Relaxed structures from a DFT study of Cu(CH3C(O)CHC(CH2)O)(P(CH3)3) adsorbed on Cu(111)

They can include metastable forms and reference structures, such as a clean host or a free molecule. Learned potentials proposed many of the starting structures, and made any amorphous part.

A slab (C8Cu101H15O2P), relaxed in rev-vdW-DF2 with the first 50 atoms held:
127
Lattice="12.7551 0 0 -6.3776 11.0463 0 0 0 25" pbc="T T F"
Cu 1.275 0.736 6
Cu 3.826 0.736 6
Cu 6.378 0.736 6
Cu 8.929 0.736 6
Cu 11.48 0.736 6
Cu 0 2.946 6
Cu 2.551 2.946 6
Cu 5.102 2.946 6
Cu 7.653 2.946 6
Cu 10.204 2.946 6
Cu -1.276 5.155 6
Cu 1.275 5.155 6
Cu 3.826 5.155 6
Cu 6.378 5.155 6
Cu 8.929 5.155 6
Cu -2.551 7.364 6
Cu 0 7.364 6
Cu 2.551 7.364 6
Cu 5.102 7.364 6
Cu 7.653 7.364 6
Cu -3.827 9.573 6
Cu -1.276 9.573 6
Cu 1.275 9.573 6
Cu 3.826 9.573 6
Cu 6.378 9.573 6
Cu 0 0 8.083
Cu 2.551 0 8.083
Cu 5.102 0 8.083
Cu 7.653 0 8.083
Cu 10.204 0 8.083
Cu -1.276 2.209 8.083
Cu 1.276 2.209 8.083
Cu 3.826 2.209 8.083
Cu 6.378 2.209 8.083
Cu 8.929 2.209 8.083
Cu -2.551 4.418 8.083
Cu 0 4.418 8.083
Cu 2.551 4.418 8.083
Cu 5.102 4.418 8.083
Cu 7.653 4.418 8.083
Cu -3.827 6.628 8.083
Cu -1.276 6.628 8.083
Cu 1.275 6.628 8.083
Cu 3.826 6.628 8.083
Cu 6.378 6.628 8.083
Cu -5.102 8.837 8.083
Cu -2.551 8.837 8.083
Cu 0 8.837 8.083
Cu 2.551 8.837 8.083
Cu 5.102 8.837 8.083
Cu -0.014 1.478 10.137
Cu 2.553 1.472 10.14
Cu 5.102 1.475 10.148
Cu 10.189 1.469 10.142
Cu -1.284 3.678 10.142
Cu 1.273 3.683 10.146
Cu 3.83 3.688 10.144
Cu 6.373 3.686 10.141
Cu 8.919 3.679 10.143
Cu -2.55 5.893 10.146
Cu -0.002 5.894 10.144
Cu 2.553 5.896 10.148
Cu -1.277 8.108 10.147
Cu 1.278 8.109 10.142
Cu -2.546 10.319 10.13
Cu 2.539 10.312 10.14
Cu 7.64 1.47 10.151
Cu 5.103 5.916 10.166
Cu 7.648 5.914 10.171
Cu -3.839 8.093 10.16
Cu 3.844 8.096 10.169
Cu -5.132 10.306 10.152
Cu -0.017 10.308 10.168
Cu 5.109 10.299 10.175
Cu 6.375 8.108 10.268
Cu -3.823 9.629 12.123
Cu 6.36 0.733 12.226
Cu 8.904 0.743 12.218
Cu 1.271 0.794 12.167
Cu 3.825 0.754 12.21
Cu 11.447 0.782 12.195
Cu 5.098 2.944 12.213
Cu 7.642 2.936 12.216
Cu 10.194 2.943 12.214
Cu -0.006 2.959 12.213
Cu 2.549 2.954 12.211
Cu -1.26 5.135 12.196
Cu 3.803 5.132 12.199
Cu 6.382 5.125 12.182
Cu 8.952 5.112 12.196
Cu 1.271 5.151 12.215
Cu -2.487 7.329 12.214
Cu 0.012 7.361 12.193
Cu 2.514 7.365 12.204
Cu 1.245 9.579 12.219
Cu 3.769 9.601 12.182
Cu 5.03 7.333 12.327
Cu 7.764 7.334 12.288
Cu -1.312 9.566 12.278
Cu 6.355 9.674 12.337
Cu -3.275 8.481 14.206
C 5.176 7.306 14.398
O 7.54 7.437 14.374
C 6.399 8.068 14.442
C 6.327 9.521 14.526
H 5.287 6.259 14.699
H 5.323 9.904 14.733
H 0.178 6.974 14.824
H 4.281 7.794 14.797
H -1.99 5.063 14.889
C -5.375 10.358 15.034
O -4.142 10.069 15.072
H -0.372 0.989 15.263
H 1.374 1.401 15.373
C 0.611 0.65 15.618
P -2.062 7.358 15.678
C -0.236 7.456 15.724
H 0.078 8.509 15.72
H 9.268 5.403 15.79
C -2.399 5.563 15.78
H 0.16 6.953 16.62
H 0.573 0.555 16.717
H -1.947 5.125 16.684
C -2.543 7.955 17.346
H -2.324 9.028 17.424
H -3.626 7.819 17.473
H -2.009 7.408 18.138

A slab (C8Cu101H15O2P), relaxed in rev-vdW-DF2 with the first 50 atoms held:
127
Lattice="12.7551 0 0 -6.3776 11.0463 0 0 0 25" pbc="T T F"
Cu 1.275 0.736 6
Cu 3.826 0.736 6
Cu 6.378 0.736 6
Cu 8.929 0.736 6
Cu 11.48 0.736 6
Cu 0 2.946 6
Cu 2.551 2.946 6
Cu 5.102 2.946 6
Cu 7.653 2.946 6
Cu 10.204 2.946 6
Cu -1.276 5.155 6
Cu 1.275 5.155 6
Cu 3.826 5.155 6
Cu 6.378 5.155 6
Cu 8.929 5.155 6
Cu -2.551 7.364 6
Cu 0 7.364 6
Cu 2.551 7.364 6
Cu 5.102 7.364 6
Cu 7.653 7.364 6
Cu -3.827 9.573 6
Cu -1.276 9.573 6
Cu 1.275 9.573 6
Cu 3.826 9.573 6
Cu 6.378 9.573 6
Cu 0 0 8.083
Cu 2.551 0 8.083
Cu 5.102 0 8.083
Cu 7.653 0 8.083
Cu 10.204 0 8.083
Cu -1.276 2.209 8.083
Cu 1.276 2.209 8.083
Cu 3.826 2.209 8.083
Cu 6.378 2.209 8.083
Cu 8.929 2.209 8.083
Cu -2.551 4.418 8.083
Cu 0 4.418 8.083
Cu 2.551 4.418 8.083
Cu 5.102 4.418 8.083
Cu 7.653 4.418 8.083
Cu -3.827 6.628 8.083
Cu -1.276 6.628 8.083
Cu 1.275 6.628 8.083
Cu 3.826 6.628 8.083
Cu 6.378 6.628 8.083
Cu -5.102 8.837 8.083
Cu -2.551 8.837 8.083
Cu 0 8.837 8.083
Cu 2.551 8.837 8.083
Cu 5.102 8.837 8.083
Cu -0.002 1.472 10.147
Cu 5.096 1.466 10.141
Cu 7.65 1.469 10.148
Cu 10.201 1.467 10.144
Cu -1.275 3.681 10.14
Cu 1.269 3.675 10.13
Cu 3.819 3.68 10.147
Cu 6.375 3.683 10.144
Cu 8.926 3.683 10.146
Cu -2.562 5.9 10.137
Cu 5.1 5.89 10.148
Cu 7.652 5.9 10.143
Cu -3.832 8.115 10.142
Cu 6.375 8.109 10.143
Cu -2.559 10.318 10.139
Cu 5.097 10.312 10.141
Cu 2.544 1.487 10.166
Cu -0.011 5.918 10.154
Cu 2.551 5.905 10.161
Cu -1.263 8.1 10.175
Cu 3.805 8.094 10.17
Cu -5.107 10.321 10.151
Cu 0.012 10.297 10.169
Cu 2.531 10.297 10.165
Cu 1.267 8.1 10.268
Cu 1.233 5.123 12.13
Cu 11.479 0.741 12.213
Cu 1.269 0.752 12.226
Cu 3.806 0.758 12.217
Cu 6.358 0.768 12.205
Cu 8.937 0.768 12.199
Cu -0.017 2.938 12.21
Cu 5.11 2.936 12.193
Cu 10.195 2.944 12.212
Cu 7.653 2.951 12.216
Cu -1.326 5.13 12.168
Cu 3.885 5.116 12.218
Cu 6.4 5.151 12.196
Cu 8.915 5.153 12.212
Cu -2.607 7.369 12.194
Cu 5.149 7.364 12.2
Cu 7.65 7.374 12.215
Cu -3.845 9.591 12.218
Cu -1.328 9.609 12.181
Cu 3.854 9.584 12.181
Cu 6.38 9.587 12.216
Cu 2.538 2.976 12.268
Cu -0.098 7.334 12.337
Cu 2.63 7.285 12.284
Cu 1.268 9.653 12.325
Cu 2.505 5.279 14.223
O 2.433 7.439 14.375
C 1.317 8.116 14.443
C 1.372 9.554 14.399
C 0.02 7.456 14.524
H -0.812 8.138 14.727
H 2.336 9.978 14.696
H 0.504 10.09 14.797
H 5.022 2.533 14.86
H 6.227 5.166 14.855
C -0.183 6.128 15.037
O 0.684 5.206 15.083
H -2.323 6.485 15.259
H -1.811 4.766 15.369
C -1.54 5.802 15.616
P 4.018 4.586 15.68
C 5.637 5.435 15.745
H 5.479 6.523 15.731
H 3.551 2.205 15.806
C 4.466 2.815 15.768
H 5.087 2.611 16.654
H 6.195 5.15 16.651
H -1.48 5.881 16.715
C 3.326 4.914 17.349
H 3.134 5.992 17.448
H 2.369 4.386 17.451
H 4.017 4.59 18.142

A slab (C8Cu101H15O2P), relaxed in rev-vdW-DF2 with the first 50 atoms held:
127
Lattice="12.7551 0 0 -6.3776 11.0463 0 0 0 25" pbc="T T F"
Cu 1.275 0.736 6
Cu 3.826 0.736 6
Cu 6.378 0.736 6
Cu 8.929 0.736 6
Cu 11.48 0.736 6
Cu 0 2.946 6
Cu 2.551 2.946 6
Cu 5.102 2.946 6
Cu 7.653 2.946 6
Cu 10.204 2.946 6
Cu -1.276 5.155 6
Cu 1.275 5.155 6
Cu 3.826 5.155 6
Cu 6.378 5.155 6
Cu 8.929 5.155 6
Cu -2.551 7.364 6
Cu 0 7.364 6
Cu 2.551 7.364 6
Cu 5.102 7.364 6
Cu 7.653 7.364 6
Cu -3.827 9.573 6
Cu -1.276 9.573 6
Cu 1.275 9.573 6
Cu 3.826 9.573 6
Cu 6.378 9.573 6
Cu 0 0 8.083
Cu 2.551 0 8.083
Cu 5.102 0 8.083
Cu 7.653 0 8.083
Cu 10.204 0 8.083
Cu -1.276 2.209 8.083
Cu 1.276 2.209 8.083
Cu 3.826 2.209 8.083
Cu 6.378 2.209 8.083
Cu 8.929 2.209 8.083
Cu -2.551 4.418 8.083
Cu 0 4.418 8.083
Cu 2.551 4.418 8.083
Cu 5.102 4.418 8.083
Cu 7.653 4.418 8.083
Cu -3.827 6.628 8.083
Cu -1.276 6.628 8.083
Cu 1.275 6.628 8.083
Cu 3.826 6.628 8.083
Cu 6.378 6.628 8.083
Cu -5.102 8.837 8.083
Cu -2.551 8.837 8.083
Cu 0 8.837 8.083
Cu 2.551 8.837 8.083
Cu 5.102 8.837 8.083
Cu -0.002 1.474 10.149
Cu 2.545 1.482 10.15
Cu 5.098 1.476 10.147
Cu 7.654 1.473 10.139
Cu 10.198 1.465 10.137
Cu -1.284 3.673 10.122
Cu 3.817 3.685 10.15
Cu 6.373 3.683 10.14
Cu -0.003 5.903 10.143
Cu 5.092 5.897 10.142
Cu 1.274 8.111 10.136
Cu 3.827 8.106 10.142
Cu -5.105 10.307 10.146
Cu -2.555 10.312 10.142
Cu 0.001 10.314 10.136
Cu 2.555 10.313 10.14
Cu 5.103 10.306 10.145
Cu 1.267 3.697 10.167
Cu 8.919 3.704 10.164
Cu -2.582 5.901 10.199
Cu 2.533 5.891 10.162
Cu 7.661 5.901 10.215
Cu -3.828 8.081 10.214
Cu -1.289 8.098 10.163
Cu 6.392 8.091 10.162
Cu -1.265 5.096 12.13
Cu 1.268 0.749 12.216
Cu 6.37 0.748 12.213
Cu 8.92 0.735 12.212
Cu 11.472 0.733 12.214
Cu 3.817 0.76 12.214
Cu -0.003 2.931 12.216
Cu 5.074 2.943 12.217
Cu 7.614 2.912 12.19
Cu 10.2 2.901 12.169
Cu 2.531 2.962 12.222
Cu 6.307 5.126 12.181
Cu 3.788 5.156 12.219
Cu 0.064 7.409 12.206
Cu 2.56 7.381 12.198
Cu 5.063 7.367 12.201
Cu -3.822 9.623 12.188
Cu -1.258 9.629 12.186
Cu 1.286 9.606 12.192
Cu 3.821 9.584 12.214
Cu 6.359 9.602 12.204
Cu 8.9 5.066 12.332
Cu 1.237 5.179 12.29
Cu -2.45 7.405 12.283
Cu 7.578 7.397 12.322
Cu -0.725 6.27 14.193
C -3.825 6.675 14.431
O -2.688 7.315 14.353
C 7.703 7.426 14.395
C 8.873 5.222 14.522
H 7.873 4.829 14.729
H 7.804 8.474 14.693
H 6.81 6.93 14.79
H 2.633 7.97 14.817
H 0.338 9.746 14.881
C 9.934 4.397 15.031
O -1.59 4.699 15.07
H 8.574 2.71 15.271
H 10.324 2.311 15.365
C 9.557 3.056 15.618
H 2.628 6.441 15.73
P 0.421 7.453 15.673
C 2.248 7.473 15.722
C -0.036 9.221 15.774
H -1.133 9.305 15.783
H 2.611 8.009 16.613
H 9.528 3.148 16.717
H 0.385 9.69 16.676
C -0.024 6.823 17.339
H 0.271 5.767 17.417
H -1.114 6.882 17.462
H 0.468 7.405 18.132

A slab (C8Cu101H15O2P), relaxed in rev-vdW-DF2 with the first 50 atoms held:
127
Lattice="12.7551 0 0 -6.3776 11.0463 0 0 0 25" pbc="T T F"
Cu 1.275 0.736 6
Cu 3.826 0.736 6
Cu 6.378 0.736 6
Cu 8.929 0.736 6
Cu 11.48 0.736 6
Cu 0 2.946 6
Cu 2.551 2.946 6
Cu 5.102 2.946 6
Cu 7.653 2.946 6
Cu 10.204 2.946 6
Cu -1.276 5.155 6
Cu 1.275 5.155 6
Cu 3.826 5.155 6
Cu 6.378 5.155 6
Cu 8.929 5.155 6
Cu -2.551 7.364 6
Cu 0 7.364 6
Cu 2.551 7.364 6
Cu 5.102 7.364 6
Cu 7.653 7.364 6
Cu -3.827 9.573 6
Cu -1.276 9.573 6
Cu 1.275 9.573 6
Cu 3.826 9.573 6
Cu 6.378 9.573 6
Cu 0 0 8.083
Cu 2.551 0 8.083
Cu 5.102 0 8.083
Cu 7.653 0 8.083
Cu 10.204 0 8.083
Cu -1.276 2.209 8.083
Cu 1.276 2.209 8.083
Cu 3.826 2.209 8.083
Cu 6.378 2.209 8.083
Cu 8.929 2.209 8.083
Cu -2.551 4.418 8.083
Cu 0 4.418 8.083
Cu 2.551 4.418 8.083
Cu 5.102 4.418 8.083
Cu 7.653 4.418 8.083
Cu -3.827 6.628 8.083
Cu -1.276 6.628 8.083
Cu 1.275 6.628 8.083
Cu 3.826 6.628 8.083
Cu 6.378 6.628 8.083
Cu -5.102 8.837 8.083
Cu -2.551 8.837 8.083
Cu 0 8.837 8.083
Cu 2.551 8.837 8.083
Cu 5.102 8.837 8.083
Cu 2.545 1.474 10.144
Cu 7.649 1.476 10.144
Cu 3.82 3.688 10.141
Cu 6.367 3.687 10.14
Cu -2.565 5.891 10.142
Cu 0.008 5.896 10.121
Cu 2.556 5.896 10.134
Cu 5.092 5.899 10.139
Cu 7.64 5.893 10.138
Cu 1.271 8.105 10.146
Cu 3.825 8.111 10.142
Cu 6.366 8.107 10.14
Cu -5.109 10.308 10.144
Cu 2.55 10.315 10.144
Cu -0.018 1.481 10.215
Cu 5.096 1.472 10.15
Cu 10.214 1.488 10.214
Cu -1.274 3.658 10.2
Cu 1.255 3.668 10.165
Cu 8.932 3.679 10.165
Cu -3.824 8.093 10.162
Cu -1.287 8.094 10.164
Cu -2.554 10.306 10.151
Cu -0.008 10.308 10.15
Cu 5.098 10.335 10.162
Cu -1.241 5.207 12.129
Cu 1.323 0.702 12.189
Cu 3.832 0.726 12.221
Cu 6.355 0.728 12.218
Cu 8.875 0.725 12.19
Cu 2.587 2.94 12.193
Cu 5.088 2.946 12.216
Cu 7.591 2.945 12.191
Cu 1.306 5.191 12.165
Cu 3.823 5.162 12.212
Cu 6.338 5.162 12.194
Cu 8.854 5.201 12.21
Cu 0.006 7.381 12.214
Cu 2.548 7.371 12.21
Cu 5.087 7.367 12.212
Cu 7.624 7.377 12.197
Cu -3.819 9.554 12.221
Cu -1.287 9.562 12.222
Cu 1.259 9.572 12.214
Cu 3.799 9.552 12.197
Cu 6.386 9.553 12.2
Cu 11.471 0.664 12.32
Cu 0.078 2.979 12.332
Cu 10.115 3.023 12.281
Cu -2.56 7.336 12.283
Cu -2.519 5.083 14.204
C 11.364 0.771 14.388
C 11.416 2.211 14.435
O 10.3 2.886 14.368
C -0.045 2.873 14.52
H 10.401 0.346 14.687
H 0.789 2.193 14.726
H 12.232 0.238 14.789
H 7.189 7.295 14.829
H 6.647 4.45 14.892
C 0.156 4.202 15.029
O -0.709 5.126 15.068
H 2.294 3.843 15.265
H 1.785 5.564 15.357
C 1.512 4.531 15.612
P 8.658 5.56 15.681
C 7.813 7.18 15.73
H -4.196 7.987 15.729
H 7.705 3.337 15.793
C 7.286 4.354 15.784
H 7.176 7.263 16.625
H 1.446 4.462 16.711
H 6.679 4.518 16.688
C 9.418 5.447 17.348
H -2.523 6.181 17.426
H 9.851 4.444 17.473
H 8.677 5.629 18.141
